Relaxed structures: Fdd2 PtF4(110) on R-3m Th3N4(0001)

2 cells of PtF4(110) on 6 of Th3N4(0001), with [1-10] along [10-10]; the film is strained by +5.0% and +0.7% in the plane and −0.7% along its normal. The learned potential PET-MAD placed the film on the substrate, for up to three pairs of terminations. DFT then relaxed up to 6 Å on each side of the interface, with the rest of the substrate held and the rest of the film rigid, and the same atoms of each slab alone.

The strained slab of Fdd2 PtF4(110) alone (96 F and 24 Pt atoms), relaxed in r2SCAN+rVV10:
120
Lattice="0 6.7065 0 -11.616 0 0 0 0 33.6" pbc="T T F"
F -3.283 6.485 6.648
F -9.092 6.484 6.65
F -3.044 2.748 6.979
F -8.849 2.75 6.992
F -7.753 4.843 8.317
F -1.945 4.845 8.309
F -10.486 4.859 8.304
F -4.678 4.859 8.301
Pt -7.861 2.89 8.546
Pt -2.049 2.891 8.532
Pt -9.229 6.239 8.507
Pt -3.421 6.239 8.505
F -10.487 0.922 8.674
F -7.759 0.933 8.729
F -4.679 0.923 8.669
F -1.952 0.935 8.719
F -6.347 3.056 9.905
F -0.556 3.052 9.908
F -8.962 3.113 10.027
F -3.143 3.115 10.017
F -9.281 5.943 10.505
F -3.474 5.944 10.504
F -6.238 5.953 10.497
F -0.431 5.954 10.499
F -10.712 1.389 11.617
F -7.661 1.408 11.628
F -4.913 1.388 11.617
F -1.844 1.407 11.626
Pt -6.398 2.776 11.855
Pt -0.582 2.776 11.856
Pt -10.76 6.138 11.857
Pt -4.952 6.137 11.856
F -7.663 4.139 12.1
F -1.845 4.142 12.1
F -10.713 4.175 12.068
F -4.914 4.175 12.066
F -9.264 6.347 13.208
F -3.456 6.347 13.208
F -6.18 6.342 13.269
F -0.372 6.342 13.269
F -9.093 2.446 13.74
F -3.285 2.446 13.74
F -6.364 2.467 13.784
F -0.556 2.467 13.784
F -10.508 4.584 14.892
F -7.814 4.622 14.908
F -4.7 4.584 14.892
F -2.006 4.622 14.908
Pt -9.301 6.008 15.146
Pt -3.493 6.008 15.146
Pt -7.869 2.662 15.152
Pt -2.061 2.662 15.152
F -10.52 0.71 15.404
F -7.827 0.696 15.394
F -4.712 0.71 15.404
F -2.019 0.696 15.394
F -6.36 2.866 16.513
F -0.552 2.866 16.513
F -9.084 2.861 16.573
F -3.276 2.861 16.573
F -6.189 5.671 17.044
F -0.381 5.671 17.044
F -9.269 5.693 17.089
F -3.461 5.693 17.089
F -10.717 1.141 18.212
F -7.604 1.103 18.196
F -4.91 1.141 18.212
F -1.796 1.103 18.196
Pt -6.397 2.527 18.451
Pt -0.589 2.527 18.451
Pt -10.773 5.887 18.456
Pt -4.965 5.887 18.456
F -10.731 3.921 18.698
F -7.616 3.935 18.708
F -4.923 3.921 18.698
F -1.808 3.935 18.708
F -9.264 6.091 19.817
F -3.456 6.091 19.817
F -6.18 6.086 19.878
F -0.372 6.086 19.878
F -9.093 2.19 20.349
F -3.285 2.19 20.349
F -6.364 2.211 20.393
F -0.556 2.211 20.393
F -10.579 4.396 21.495
F -4.771 4.396 21.495
F -7.824 4.352 21.568
F -2.016 4.352 21.568
Pt -7.866 2.389 21.763
Pt -2.058 2.389 21.763
Pt -9.316 5.761 21.755
Pt -3.508 5.761 21.755
F -10.575 0.43 21.955
F -7.812 0.432 21.99
F -4.767 0.43 21.955
F -2.004 0.432 21.99
F -9.167 2.546 23.103
F -3.359 2.546 23.103
F -6.408 2.551 23.149
F -0.6 2.551 23.149
F -6.034 5.42 23.585
F -0.226 5.42 23.585
F -9.348 5.487 23.689
F -3.54 5.487 23.689
F -10.75 0.881 24.981
F -7.677 0.914 24.992
F -4.942 0.881 24.981
F -1.869 0.914 24.992
Pt -6.406 2.288 25.157
Pt -0.598 2.288 25.157
Pt -10.823 5.63 25.162
Pt -5.016 5.63 25.162
F -7.673 3.662 25.321
F -1.865 3.662 25.321
F -10.739 3.675 25.354
F -4.931 3.675 25.354
F -11.436 5.779 26.892
F -5.628 5.779 26.892
F -6.331 2.068 27.016
F -0.523 2.068 27.016
